Relaxed structures: YCo4Sn6

In YCo4Sn6, a fraction x of the Co atoms was replaced by Ni. Every composition used one cell of 11 atoms with 4 of these sites, and the atoms and the lattice relaxed.

YCo4Sn6 (I-42m), relaxed in r2SCAN (VASP):
{"group": "I-42m", "cell": {"a": 6.667, "c": 9.315}, "sites": [["Co", "8i", 0.1763, 0.1763, 0.4248], ["Sn", "4c", 0, 0.5, 0], ["Sn", "8i", 0.1724, 0.1724, 0.7049], ["Y", "2a", 0, 0, 0]]}

YCo3NiSn6 (Cm), relaxed in PBEsol (VASP):
{"group": "Cm", "cell": {"a": 9.319, "b": 9.333, "c": 6.6, "beta": 134.76}, "sites": [["Co", "2a", 0.2494, 0.5, 0.3476], ["Co", "4b", 0.4266, 0.1717, 0.9974], ["Ni", "2a", 0.4029, 0, 0.654], ["Sn", "2a", 0.1174, 0, 0.6519], ["Sn", "2a", 0.4649, 0, 0.3443], ["Sn", "4b", 0.2114, 0.3235, 0.0064], ["Sn", "4b", 0.2469, 0.2513, 0.4996], ["Y", "2a", 0.4954, 0.5, 0.9953]]}

YCo2Ni2Sn6 (Fmm2), relaxed in PBEsol (VASP):
{"group": "Fmm2", "cell": {"a": 9.362, "b": 9.395, "c": 9.328}, "sites": [["Co", "8d", 0.1716, 0, 0.4303], ["Ni", "8c", 0, 0.1738, 0.5771], ["Sn", "8b", 0.25, 0.25, 0.4945], ["Sn", "8c", 0, 0.1713, 0.2919], ["Sn", "8d", 0.1788, 0, 0.7087], ["Y", "4a", 0, 0, 0.995]]}

YCoNi3Sn6 (Cm), relaxed in PBEsol (VASP):
{"group": "Cm", "cell": {"a": 9.32, "b": 9.415, "c": 6.624, "beta": 134.61}, "sites": [["Co", "2a", 0.2431, 0.5, 0.3453], ["Ni", "2a", 0.3992, 0, 0.6578], ["Ni", "4b", 0.4246, 0.1728, 0.9969], ["Sn", "2a", 0.1114, 0, 0.6428], ["Sn", "2a", 0.4671, 0, 0.3522], ["Sn", "4b", 0.2122, 0.3265, 0.0064], ["Sn", "4b", 0.2522, 0.2511, 0.4993], ["Y", "2a", 0.0011, 0, 0.9967]]}

YNi4Sn6 (I-42m), relaxed in PBEsol (VASP):
{"group": "I-42m", "cell": {"a": 6.7, "c": 9.308}, "sites": [["Ni", "8i", 0.1715, 0.1715, 0.4296], ["Sn", "4c", 0, 0.5, 0], ["Sn", "8i", 0.1759, 0.1759, 0.7102], ["Y", "2a", 0, 0, 0]]}
